Relaxed surfaces of C5H5N3S3 (C2/c)

Miller indices refer to the conventional cell with roughly a = 22.8 Å, b = 6.2 Å, c = 15.6 Å, beta = 132.5°. A slab's termination, or an adsorbate's site, needn't be the most stable one. Unless it was free, the lattice is the bulk crystal's, which may come from another functional.

A (20-1) slab (20 C, 20 H, 12 N and 12 S atoms), relaxed in r2SCAN+rVV10:
64
Lattice="6.0717 0 0 -3.0358 11.4048 0 0 0 23.8337" pbc="T T F"
S 3.137 1.997 6.859
H 0.374 3.865 6.97
S -0.634 10.619 7.14
C 3.526 0.53 7.524
S -0.679 7.733 7.637
C 0.062 9.187 7.867
C 0.09 3.98 8.019
H -0.899 4.429 8.076
H 1.841 5.314 8.2
N 4.599 0.327 8.295
H 2.388 7.631 8.45
H 5.563 1.885 8.45
N 1.196 9.351 8.588
N 0.108 2.684 8.675
C 1.129 4.774 8.82
C 1.857 10.55 8.804
C 1.93 8.245 9.226
C 1.146 2.524 9.466
H 0.666 5.468 9.524
N 1.831 3.724 9.577
N 2.886 10.344 9.601
H 1.243 7.645 9.819
H -2.571 11.122 9.878
N 1.436 1.374 10.049
H -2.101 8.574 9.959
C 2.966 8.974 10.086
C 2.974 3.926 10.267
S 3.739 5.382 10.383
C 2.523 1.222 10.803
S 3.668 2.541 11.078
H 2.702 8.921 11.145
S -0.125 11.188 11.541
S -0.125 7.968 12.293
H 2.702 10.235 12.689
S 0.632 5.21 12.755
C -0.512 6.529 13.031
S 0.704 2.369 13.451
C -0.061 3.825 13.567
C 2.966 10.182 13.747
N -1.6 6.377 13.785
H -2.101 10.582 13.875
H 4.279 0.106 14.015
H 3.501 8.034 13.956
N 2.886 8.812 14.232
H 3.702 2.283 14.309
N 4.867 4.027 14.257
C 4.182 5.227 14.367
C 1.93 10.911 14.608
C 4.165 2.977 15.013
C 1.857 8.606 15.03
N 3.144 5.067 15.159
N 1.196 9.805 15.246
H 5.424 0.121 15.384
H 2.527 5.866 15.383
N 1.563 7.424 15.539
H 4.877 2.437 15.633
H 2.136 3.322 15.758
C 3.126 3.771 15.815
C 0.062 9.968 15.967
S 2.357 0.018 16.197
C 0.49 7.221 16.309
S -0.634 8.537 16.694
H 3.41 3.886 16.864
S 0.101 5.754 16.974

A (100) slab (40 C, 40 H, 24 N and 24 S atoms), relaxed in r2SCAN+rVV10:
128
Lattice="6.0717 0 0 0 15.3728 0 0 0 30.4517" pbc="T T F"
S 2.281 5.481 6.823
S 3.79 13.168 6.823
H 5.345 4.747 7.265
H 0.727 12.433 7.265
C 3.068 6.314 7.999
C 3.004 14 7.999
H 4.185 3.816 8.251
C 4.899 4.637 8.255
H 1.886 11.502 8.251
C 1.172 12.323 8.255
S 3.651 0.168 8.525
S 2.421 7.855 8.525
N 4.206 5.891 8.602
N 1.865 13.578 8.602
H 0.862 4.257 8.995
H 5.21 11.943 8.995
C 5.944 4.513 9.37
C 0.128 12.199 9.37
C 4.914 6.571 9.578
C 1.158 14.258 9.578
C 2.491 0.782 9.704
C 3.581 8.468 9.704
N 5.942 5.842 9.963
N 0.129 13.529 9.963
N 1.413 0.084 10.07
H 5.638 3.766 10.106
N 4.658 7.771 10.07
H 0.434 11.453 10.106
S 2.84 2.284 10.328
S 3.232 9.97 10.328
H 0.499 6.178 10.703
H 5.572 13.865 10.703
H 0.486 1.137 11.388
H 5.585 8.824 11.388
S 2.934 5.108 11.897
S 3.138 12.794 11.897
N 1.469 7.295 12.042
N 4.602 14.982 12.042
N 5.946 1.496 12.132
H 5.846 3.601 12.121
N 0.126 9.183 12.132
H 0.226 11.287 12.121
C 2.548 6.629 12.449
C 3.524 14.315 12.449
C 4.917 0.789 12.547
C 1.155 8.475 12.547
C 0.002 2.78 12.805
C 6.07 10.467 12.805
H 1.012 2.919 13.185
H 5.059 10.605 13.185
N 4.283 1.464 13.578
S 3.69 7.308 13.614
N 1.788 9.151 13.578
S 2.381 14.995 13.614
C 5.032 2.686 13.925
H 4.351 3.534 13.935
C 1.04 10.372 13.925
H 1.72 11.221 13.935
C 3.131 1.095 14.177
C 2.941 8.782 14.177
H 5.484 2.557 14.91
H 0.587 10.243 14.91
S 0.631 5.581 15.057
S 5.44 13.267 15.057
S 2.405 1.939 15.395
S 3.667 9.626 15.395
H 3.623 4.963 15.542
H 2.449 12.65 15.542
C 5.977 6.424 16.274
C 0.095 14.111 16.274
H 4.756 3.986 16.517
C 4.076 4.834 16.527
H 1.316 11.672 16.517
C 1.996 12.521 16.527
S 5.417 0.212 16.837
S 0.655 7.898 16.837
N 4.824 6.055 16.873
N 1.247 13.742 16.873
H 2.024 4.601 17.266
H 4.048 12.287 17.266
C 3.034 4.74 17.647
C 3.038 12.426 17.647
C 4.19 6.731 17.905
C 1.881 14.417 17.905
C 0.488 0.891 18.003
C 5.584 8.577 18.003
H 3.262 3.919 18.33
N 3.162 6.023 18.32
H 2.81 11.606 18.33
N 2.91 13.71 18.32
N 1.566 0.225 18.41
N 4.505 7.911 18.41
S 0.102 2.412 18.555
S 5.97 10.098 18.555
H 2.549 6.383 19.064
H 3.522 14.069 19.064
H 2.537 1.342 19.749
H 3.535 9.028 19.749
S 0.196 5.236 20.123
S 5.876 12.923 20.123
H 3.47 3.754 20.345
H 2.602 11.44 20.345
N 1.622 7.435 20.381
N 4.449 15.122 20.381
N 3.165 1.677 20.488
N 2.907 9.364 20.488
C 0.545 6.738 20.748
C 5.526 14.424 20.748
C 4.194 0.948 20.873
C 1.878 8.635 20.873
C 3.164 3.007 21.082
C 2.908 10.693 21.082
H 2.174 3.263 21.457
H 3.898 10.95 21.457
N 4.901 1.629 21.85
N 1.17 9.315 21.85
S 5.457 7.351 21.926
S 0.615 15.038 21.926
C 4.208 2.883 22.196
H 4.922 3.704 22.201
C 1.864 10.569 22.196
H 1.15 11.391 22.201
C 6.04 1.206 22.453
C 0.032 8.893 22.453
H 3.763 2.773 23.187
H 2.309 10.459 23.187
S 0.755 2.039 23.629
S 5.317 9.725 23.629

A (40-1) slab (60 C, 60 H, 36 N and 36 S atoms), relaxed in r2SCAN+rVV10:
192
Lattice="6.0717 0 0 -3.0358 24.6544 0 0 0 33.1544" pbc="T T F"
S 2.015 1.346 6.772
H 5.045 0.632 7.391
C 2.871 2.48 7.596
S 2.305 4.138 7.591
N 4.011 2.22 8.285
C 4.633 0.886 8.368
C 3.513 5.049 8.504
S 3.224 6.678 8.623
H 3.884 0.149 8.653
C 4.775 3.146 8.97
N 4.575 4.448 9.054
H 0.601 0.665 9.156
C 5.709 1.085 9.442
S 0.766 18.327 9.423
N -0.282 2.535 9.553
H 0.442 8.111 9.567
H -0.467 5.671 9.913
H 0.377 3.056 10.145
H 3.777 17.768 10.082
C -0.032 19.511 10.235
S 0.603 21.143 10.194
H 5.392 0.649 10.392
N 0.165 6.256 10.489
C 0.159 7.707 10.542
H -0.828 8.077 10.811
N -1.172 19.315 10.942
C -1.854 18.013 11.05
N 1.458 4.428 11.081
C 1.19 5.722 11.114
C -0.567 22.12 11.084
S -0.238 23.748 11.143
H 1.93 8.761 11.33
H -1.135 17.247 11.332
C 1.204 8.007 11.623
C -1.885 20.285 11.624
S 2.887 2.299 11.695
C 2.534 3.923 11.682
N -1.637 21.581 11.673
N 1.884 6.713 11.793
S -0.574 11.099 11.927
H 2.18 17.901 11.866
C 3.167 18.274 12.135
N 3.161 19.726 12.238
H 5.843 0.908 12.367
S 3.709 4.942 12.524
C 3.028 6.549 12.487
H -2.566 23.002 12.539
H 0.747 8.295 12.572
H 2.48 10.627 12.62
C 0.167 12.291 12.788
S -0.533 13.895 12.786
H 2.528 20.291 12.815
H 3.47 17.826 13.085
N 2.899 23.599 13.117
C -0.006 0.382 13.297
S 3.808 7.763 13.29
N 1.299 12.116 13.509
H 1.004 0.643 13.605
C 2.029 10.839 13.59
C 0.588 14.891 13.723
N 1.55 21.802 13.689
S 0.196 16.504 13.811
C 1.868 23.084 13.751
H 1.34 10.043 13.863
H 4.347 1.49 14.094
C 1.961 13.091 14.238
N 1.667 14.377 14.314
S 0.088 19.702 14.318
C 0.475 21.321 14.307
C 5.024 0.688 14.379
H 4.077 10.811 14.376
S 0.678 3.809 14.466
N 1.236 24.079 14.481
C 3.074 11.109 14.677
N 2.992 12.552 14.856
H 3.32 18.356 15.05
H 3.668 3.392 15.123
H 2.582 15.8 15.213
S -0.661 22.364 15.173
C 0.088 23.943 15.179
H 5.479 0.908 15.347
C -0.052 5.019 15.314
S 0.691 6.603 15.334
H 3.606 13.128 15.446
H 2.819 10.59 15.603
N 3.194 16.389 15.792
S 2.403 0.505 16.029
N 4.867 4.874 16.004
C 3.081 17.828 15.975
C 4.121 3.605 16.093
C -0.445 7.631 16.216
S -0.05 9.248 16.255
N -1.529 14.583 16.341
H 2.072 18.102 16.279
H 4.803 2.804 16.371
C -1.845 15.865 16.418
C 4.227 5.858 16.736
N 4.543 7.14 16.814
H -1.269 18.919 16.784
H 2.072 3.621 16.875
S -0.05 12.475 16.9
C -0.445 14.092 16.939
C -1.951 18.118 17.061
S 2.403 21.219 17.126
C 3.081 3.895 17.179
N -1.205 16.85 17.151
N 3.194 5.334 17.362
H 2.819 11.133 17.552
H 3.606 8.595 17.708
S 0.691 15.12 17.82
C -0.052 16.704 17.84
H -0.593 20.816 17.808
H 2.582 5.923 17.942
H 3.668 18.331 18.031
C 3.124 22.435 17.975
S 2.375 24.014 17.981
H 3.32 3.367 18.105
N 2.992 9.171 18.299
C 3.074 10.614 18.478
S 0.678 17.914 18.688
N -1.8 22.298 18.673
C 0.475 0.402 18.847
S 0.088 2.021 18.836
N 1.667 7.347 18.84
H 4.077 10.912 18.778
C -1.047 21.035 18.776
C 1.961 8.632 18.917
H -1.725 20.233 19.061
S 0.196 5.22 19.343
H 1.34 11.68 19.291
C 0.588 6.832 19.432
C -1.168 23.293 19.403
H 1.004 21.08 19.549
N -1.486 24.575 19.465
N 1.299 9.607 19.645
C 2.029 10.884 19.564
S 3.808 13.96 19.865
C -0.006 21.342 19.857
N -0.137 22.779 20.037
H 3.47 3.897 20.07
H 2.528 1.432 20.34
S -0.533 7.828 20.368
C 0.167 9.432 20.366
H 2.48 11.096 20.534
H 0.747 13.428 20.583
S 3.709 16.781 20.63
H 0.47 23.376 20.615
C 3.028 15.174 20.667
H -0.229 20.815 20.788
N 3.161 1.997 20.917
C 3.167 3.449 21.019
S -0.574 10.624 21.228
H 2.18 3.822 21.289
N 1.884 15.01 21.361
N 4.434 0.142 21.482
C 4.187 1.438 21.53
C 1.204 13.716 21.531
C 2.534 17.8 21.472
S 2.887 19.425 21.459
H 4.937 4.476 21.822
H 1.93 12.962 21.824
C 1.19 16.001 22.041
S 2.798 22.629 22.011
C 4.217 3.71 22.105
N 1.458 17.295 22.073
C 2.469 24.258 22.071
N 4.9 2.408 22.213
H -0.828 13.646 22.343
C 0.159 14.016 22.613
N 0.165 15.467 22.666
H -0.68 21.075 22.763
C -0.032 2.212 22.92
S 0.603 0.58 22.961
H 0.377 18.667 23.01
H 3.777 3.955 23.073
H -0.467 16.052 23.242
H 0.442 13.612 23.588
N -0.282 19.188 23.601
S 0.766 3.396 23.731
C -0.362 20.638 23.713
H 0.601 21.058 23.998
N -1.497 17.275 24.1
C -1.297 18.577 24.184
S 3.224 15.045 24.532
H -2.188 21.574 24.502
C 3.513 16.674 24.651
C -1.439 20.837 24.786
N -2.061 19.503 24.87
S 2.305 17.585 25.563
C 2.871 19.243 25.558
H -1.026 21.091 25.764
S 2.015 20.377 26.382

A (10-1) slab (40 C, 40 H, 24 N and 24 S atoms), relaxed in r2SCAN+rVV10:
128
Lattice="6.0717 0 0 0 16.5442 0 0 0 28.7574" pbc="T T F"
H 4.898 2.65 6.801
H 4.209 10.922 6.801
H 3.448 0.73 6.856
H 5.66 9.003 6.856
H 2.164 1.878 7.308
H 0.872 10.15 7.308
C 3.158 1.514 7.561
C 4.19 2.65 7.626
C 5.949 9.787 7.561
C 4.918 10.922 7.626
H 3.728 3.637 7.701
H 5.379 11.91 7.701
S 2.914 7.439 8.023
S 0.122 15.711 8.023
S 0.722 4.156 8.382
S 2.314 12.428 8.382
N 3.181 0.985 8.912
N 4.903 2.365 8.883
N 5.927 9.257 8.912
N 4.205 10.637 8.883
H 2.566 0.239 9.278
C 6.045 2.982 9.261
H 0.47 8.511 9.278
C 3.063 11.254 9.261
C 2.533 6.87 9.536
C 0.503 15.142 9.536
C 4.222 1.397 9.604
C 4.886 9.669 9.604
S 3.684 5.698 10.199
N 1.457 7.258 10.223
S 5.424 13.97 10.199
N 1.579 15.53 10.223
N 4.514 0.934 10.805
S 0.675 2.486 10.783
N 4.594 9.206 10.805
S 2.361 10.758 10.783
C 1.156 6.752 11.406
C 1.88 15.024 11.406
C 5.597 1.335 11.471
C 3.51 9.608 11.471
C 2.963 5.142 11.692
C 0.073 13.414 11.692
H 5.579 7.905 11.781
H 3.529 16.177 11.781
N 1.813 5.735 12.079
N 0.125 7.153 12.121
N 1.223 14.007 12.079
N 2.911 15.426 12.121
S 3.706 3.933 12.533
S 5.402 12.205 12.533
S 5.971 0.787 12.995
S 3.136 9.059 12.995
H 0.613 4.397 13.164
H 2.423 12.669 13.164
C 1.075 5.376 13.304
C 1.961 13.649 13.304
C 0.044 6.502 13.421
C 2.992 14.774 13.421
H 5.109 6.131 13.607
H 3.998 14.403 13.607
H 1.761 5.349 14.146
H 1.274 13.621 14.146
H 0.313 7.199 14.217
H 2.723 15.471 14.217
H 2.723 0.918 14.54
H 0.313 9.19 14.54
H 1.274 2.768 14.611
H 1.761 11.04 14.611
H 3.998 1.986 15.15
H 5.109 10.258 15.15
C 2.992 1.615 15.337
C 0.044 9.887 15.337
C 1.961 2.741 15.454
C 1.075 11.013 15.454
H 2.423 3.72 15.594
H 0.613 11.992 15.594
S 3.136 7.33 15.763
S 5.971 15.602 15.763
S 5.402 4.184 16.225
S 3.706 12.456 16.225
N 2.911 0.964 16.636
N 0.125 9.236 16.636
N 1.223 2.383 16.678
N 1.813 10.655 16.678
H 3.529 0.212 16.976
H 5.579 8.484 16.976
C 0.073 2.976 17.065
C 2.963 11.248 17.065
C 3.51 6.782 17.286
C 5.597 15.054 17.286
C 1.88 1.366 17.351
C 1.156 9.638 17.351
S 2.361 5.631 17.975
N 4.594 7.183 17.952
S 0.675 13.903 17.975
N 4.514 15.455 17.952
N 1.579 0.86 18.534
N 1.457 9.132 18.534
S 5.424 2.419 18.558
S 3.684 10.691 18.558
C 0.503 1.247 19.222
C 4.886 6.72 19.153
C 2.533 9.519 19.222
C 4.222 14.992 19.153
C 3.063 5.135 19.497
H 0.47 7.878 19.479
C 6.045 13.407 19.497
H 2.566 16.151 19.479
N 5.927 7.132 19.845
N 3.181 15.405 19.845
N 4.205 5.753 19.875
N 4.903 14.025 19.875
S 2.314 3.961 20.375
S 0.722 12.233 20.375
S 0.122 0.678 20.735
S 2.914 8.95 20.735
H 5.379 4.48 21.056
C 4.918 5.467 21.131
H 3.728 12.752 21.056
C 4.19 13.739 21.131
C 5.949 6.603 21.197
C 3.158 14.875 21.197
H 0.872 6.24 21.45
H 2.164 14.512 21.45
H 5.66 7.387 21.901
H 3.448 15.659 21.901
H 4.209 5.467 21.956
H 4.898 13.739 21.956

A (40-3) slab (60 C, 60 H, 36 N and 36 S atoms), relaxed in r2SCAN+rVV10:
192
Lattice="6.0717 0 0 -3.0358 26.1268 0 0 0 32.2729" pbc="T T F"
H 0.46 12.263 6.805
S 3.203 10.463 7.413
H 1.929 14.074 7.398
H -0.821 13.214 7.594
C 0.167 12.777 7.724
C 1.208 13.814 8.169
C 3.572 9.385 8.619
H 0.754 14.729 8.556
S 2.422 8.049 8.803
N 0.167 11.833 8.828
H -0.454 11.014 8.921
N 1.899 13.124 9.271
H 2.624 20.17 9.256
N 4.645 9.497 9.407
S 3.821 14.946 9.392
C 1.203 11.98 9.625
C 3.051 13.558 9.831
H 1.168 22.003 9.813
S -0.103 18.323 9.878
H -2.163 21.128 10.03
C 3.084 7.039 10.072
C 2.919 20.698 10.166
C 4.91 8.63 10.367
S 2.311 5.638 10.466
N 1.477 11.14 10.607
C 1.883 21.749 10.592
N 4.218 7.469 10.67
H 2.341 22.666 10.97
H 0.49 9.57 11.122
S 3.743 12.564 11.09
C -0.47 17.313 11.145
N -0.137 8.756 11.188
H 5.366 5.828 11.298
N 2.913 19.773 11.287
C 2.566 11.278 11.363
S 0.701 16.012 11.419
H 3.532 18.954 11.396
H 3.342 1.716 11.669
C 4.919 6.724 11.732
N 1.182 21.078 11.7
S -0.727 22.918 11.795
N -1.548 17.457 11.917
H 4.788 3.588 12.095
C 1.874 19.939 12.079
C -0.104 7.729 12.218
H 0.889 7.292 12.299
C 0.038 21.536 12.258
H 2.061 2.713 12.396
S -3.004 26.06 12.42
C 3.054 2.296 12.549
H 4.212 6.446 12.511
S 2.923 10.246 12.618
C -0.025 14.996 12.642
C 4.084 3.378 12.897
C -1.841 16.603 12.882
S 0.722 13.583 13.054
N 1.594 19.12 13.075
H 3.614 4.312 13.215
H -0.384 8.146 13.188
N -1.181 15.425 13.194
H 2.582 17.571 13.607
S -0.648 20.583 13.553
N 3.081 1.444 13.725
N 3.204 16.755 13.692
C -2.603 25.092 13.708
H 3.697 13.809 13.8
C 0.511 19.282 13.836
H 2.471 0.625 13.891
N 4.8 2.79 14.043
S 0.62 4.653 14.005
H -0.279 10.005 14.019
S 2.345 23.756 14.01
C 4.158 14.694 14.242
C 4.121 1.67 14.498
N -1.529 25.285 14.475
C -0.137 3.3 14.568
H 4.355 11.76 14.632
S 2.877 7.717 14.689
C 3.124 15.72 14.713
H 2.119 15.308 14.769
C -0.031 10.407 15.004
H 0.986 10.795 14.974
H -1.224 14.402 15.031
S 0.147 18.273 15.105
C 3.102 22.793 15.258
C -1.049 11.465 15.439
N 4.42 0.916 15.541
C -1.199 24.457 15.45
H 3.392 16.123 15.693
S 2.393 21.374 15.707
N -1.821 23.266 15.79
S 0.558 2.456 15.932
H -0.578 12.347 15.878
C 2.471 6.772 15.992
N -0.167 9.381 16.028
H 0.435 8.553 16.138
H 0.435 25.48 16.135
N -0.167 24.652 16.245
C 5.507 1.135 16.281
S 3.594 5.45 16.341
H -0.578 21.686 16.395
N 4.251 10.766 16.483
S 2.393 12.659 16.566
H 3.392 17.91 16.58
N 1.384 6.99 16.732
C 4.872 9.576 16.823
C -1.049 22.568 16.834
C 3.102 11.24 17.015
S 0.147 15.76 17.167
H -1.224 19.631 17.242
H 0.986 23.238 17.299
C -0.031 23.626 17.269
H 2.119 18.725 17.504
S 5.913 0.189 17.584
C 3.124 18.313 17.559
H -1.717 22.273 17.641
C 2.899 4.606 17.705
C 1.085 6.236 17.774
N 4.543 8.747 17.798
C -1.914 19.339 18.03
N 1.764 5.116 18.23
S 3.655 3.253 18.268
S 2.345 10.277 18.263
H -0.279 24.028 18.254
H -0.564 7.281 18.382
C 0.511 14.751 18.437
N 0.045 6.463 18.547
H 3.697 20.224 18.473
C 3.469 8.941 18.565
N 3.204 17.278 18.58
S -0.648 13.45 18.72
H 2.582 16.462 18.666
H 0.578 3.594 19.058
N -1.181 18.608 19.079
H -0.384 25.887 19.085
N 1.594 14.913 19.197
S 0.722 20.45 19.219
C 1.048 4.528 19.376
C -1.841 17.43 19.391
C -0.025 19.037 19.631
C 0.019 5.61 19.724
S 2.923 23.787 19.655
H 1.177 1.46 19.762
H 5.097 5.194 19.877
S 3.068 7.973 19.852
H 3.925 0.614 19.973
C 0.038 12.497 20.015
C 2.931 0.178 20.055
H 1.752 4.318 20.178
C 1.874 14.094 20.194
N -1.548 16.576 20.355
C 1.883 1.182 20.541
S -0.727 11.115 20.478
H 0.306 6.191 20.604
N 1.182 12.955 20.573
H 3.532 15.079 20.877
S 0.701 18.021 20.854
C 2.566 22.755 20.909
H 2.33 2.078 20.975
N 2.913 14.259 20.986
C -0.47 16.72 21.128
N -0.137 25.277 21.085
S -2.328 21.469 21.183
H 0.49 24.463 21.151
H 2.341 11.367 21.303
N 1.183 0.437 21.602
C 1.883 12.284 21.681
N 1.477 22.893 21.666
S 5.347 2.269 21.807
C -1.161 25.402 21.905
C 2.919 13.335 22.106
C 0.048 0.867 22.201
H 3.909 12.905 22.243
S -0.103 15.71 22.394
C 3.051 20.475 22.442
H 1.168 12.03 22.46
C 1.203 22.053 22.648
S 3.821 19.087 22.881
N -1.427 24.536 22.866
H 2.624 13.863 23.017
N 1.899 20.909 23.002
N 0.167 22.2 23.445
H -0.454 23.019 23.352
S 2.422 25.984 23.47
H 0.754 19.304 23.716
C -2.5 24.648 23.653
C 1.208 20.219 24.104
C 0.167 21.256 24.549
H -0.821 20.818 24.679
H 1.929 19.959 24.875
S 3.203 23.57 24.86
H 0.46 21.77 25.468

A (001) slab (20 C, 20 H, 12 N and 12 S atoms), relaxed in r2SCAN+rVV10:
64
Lattice="6.0717 0 0 -3.0358 11.178 0 0 0 28.6072" pbc="T T F"
H -2.143 10.401 6.93
S 3.872 0.21 7.166
H -0.98 9.115 7.307
C -1.745 9.766 7.724
H 2.269 9.048 7.982
C 3.229 9.015 8.494
C 3.03 0.158 8.578
H 3.501 7.976 8.693
N -1.141 10.621 8.758
N 3.161 9.745 9.747
C -1.89 10.556 9.923
S 3.621 1.065 9.953
S 0.106 7.949 10.378
H 2.52 9.537 10.531
N 1.373 0.004 11.063
C 2.459 0.757 11.248
C 0.439 8.652 11.847
N 1.505 9.423 12.07
H 4.239 3.941 12.36
H -0.681 5.302 12.461
S 2.271 6.026 12.583
S 2.824 1.453 12.711
H -2.622 10.973 12.75
C -1.15 4.482 13.012
S -0.734 8.303 13.122
H 0.873 3.686 13.315
C 1.797 9.889 13.272
N 2.829 10.673 13.512
H -0.429 2.52 13.619
C -0.136 3.569 13.707
C 3.016 5.737 14.019
N 4.171 5.047 14.148
N 1.135 9.63 14.459
C -0.02 8.94 14.588
C 2.9 11.108 14.901
H 5.643 0.979 14.988
N -0.206 4.004 15.095
C -1.239 4.788 15.335
H -2.163 10.99 15.292
S 2.302 6.374 15.485
C 1.886 10.194 15.596
S 2.824 2.045 15.896
H 0.414 3.703 15.857
S -0.764 8.65 16.024
H 2.355 9.375 16.147
H 1.203 10.736 16.247
N 4.54 5.253 16.537
C 3.475 6.025 16.761
C 2.459 2.742 17.359
N 1.373 3.494 17.544
H -0.516 5.14 18.076
S 3.142 6.728 18.229
S 3.621 2.434 18.654
C 1.146 4.121 18.684
N 0.125 4.932 18.86
N 1.894 4.055 19.849
H 0.465 6.7 19.914
C 3.03 3.341 20.029
C 0.193 5.661 20.113
H -0.766 5.629 20.625
C 1.291 4.91 20.884
H 2.056 5.562 21.301
S 3.872 3.288 21.441
H 0.893 4.276 21.677

A (110) slab (40 C, 40 H, 24 N and 24 S atoms), relaxed in r2SCAN+rVV10:
128
Lattice="11.8019 0 0 1.5728 11.4756 0 0 0 29.1628" pbc="T T F"
S 4.314 0.817 6.756
S 1.531 1.484 7.379
C 3.098 0.863 7.848
S 10.838 2.104 8.706
C 0.545 1.444 8.844
N 3.227 0.451 9.144
H 6.485 10.674 9.062
S 4.782 3.746 9.225
S 7.626 3.282 9.433
C 6.067 11.44 9.713
H 5.201 0.795 9.768
S 2.005 4.424 9.81
C 6.347 4.204 9.919
N 1 0.894 9.984
C 2.231 0.445 10.098
C 3.601 4.703 10.083
H 10.577 4.948 10.13
N 6.461 5.242 10.765
N 4.077 5.636 10.948
H 11.985 6.728 10.934
H 2.456 6.959 11.143
C 5.646 10.919 11.097
H 11.419 0.948 11.21
C 10.465 5.156 11.192
H 8.261 5.48 11.179
C 5.411 5.893 11.214
H 5.7 9.829 11.159
N 4.269 11.373 11.214
H 8.817 0.509 11.459
N 9.197 5.817 11.465
H 9.19 2.222 11.595
H 10.523 4.21 11.737
C 11.491 6.163 11.726
C 3.217 6.502 11.769
H 4.102 8.503 11.917
H 6.258 11.332 11.897
N 10.791 0.924 12.034
C 9.373 1.246 12.044
N 5.498 6.927 12.039
H 3.7 11.363 12.066
C 9.316 6.842 12.279
H 12.24 5.697 12.362
H 6.413 7.251 12.374
C 4.207 7.512 12.366
H 2.727 5.895 12.533
N 10.661 7.084 12.526
S 5.797 2.259 12.6
N 8.281 7.523 12.738
S 3.008 2.935 13.12
C 11.248 0.55 13.208
C 11.158 8.061 13.314
N 0.688 0.141 13.398
H 4.089 7.618 13.444
C 9.016 1.2 13.539
S 12.763 8.378 13.524
C 8.421 8.539 13.59
C 4.571 2.401 13.693
H 8.164 0.561 13.761
H 8.836 2.189 13.964
N 10.233 0.639 14.15
S 10.008 9.06 14.173
S 7.136 9.408 14.182
S 12.269 3.628 14.321
C 1.999 3.026 14.568
C 2.698 11.234 14.595
S 4.229 10.632 14.842
N 4.692 2.146 15.012
S 9.363 4.852 14.981
S 6.491 5.2 14.99
H 6.09 0.595 15.199
H 6.762 2.224 15.402
C 10.355 0.384 15.47
C 5.91 1.585 15.624
C 8.078 5.721 15.573
S 3.735 5.882 15.639
H 12.409 6.642 15.719
N 2.435 2.644 15.764
C 5.341 6.199 15.848
C 3.678 2.234 15.954
S 1.688 11.325 16.042
N 8.218 6.737 16.425
S 9.129 0.526 16.563
N 5.837 7.176 16.637
H 1.969 8.365 16.629
C 12.292 6.748 16.796
H 10.086 7.009 16.789
H 4.258 8.563 16.801
C 7.182 7.418 16.884
C 5.553 1.538 17.119
N 4.135 1.86 17.129
H 0.997 2.897 17.097
N 11.001 7.333 17.124
H 12.396 5.757 17.246
H 10.241 2.928 17.265
C 1.48 7.758 17.394
C 5.007 8.097 17.437
H 5.975 10.05 17.426
H 5.735 0.562 17.567
H 6.109 2.275 17.703
N 7.302 8.443 17.697
N 0.427 2.887 17.949
C 11.087 8.367 17.948
H 3.507 1.837 17.953
H 10.798 4.431 18.004
H 2.24 7.301 18.019
H 8.238 8.78 17.984
C 6.034 9.104 17.97
C 10.853 3.341 18.066
H 4.514 7.532 18.228
N 12.421 8.624 18.215
N 10.037 9.018 18.398
H 5.921 9.312 19.033
C 0.892 2.339 19.065
C 12.897 9.557 19.079
N 2.124 1.891 19.178
C 10.152 10.056 19.244
H 9.724 1.99 19.395
S 2.692 9.836 19.352
C 10.432 2.82 19.45
S 8.872 10.978 19.73
S 11.716 10.514 19.938
N 11.698 2.333 20.019
H 10.013 3.586 20.101
C 2.578 1.341 20.319
S 4.088 0.681 20.457
C 11.828 1.921 21.315
S 1.593 1.3 21.784
S 10.612 1.968 22.407
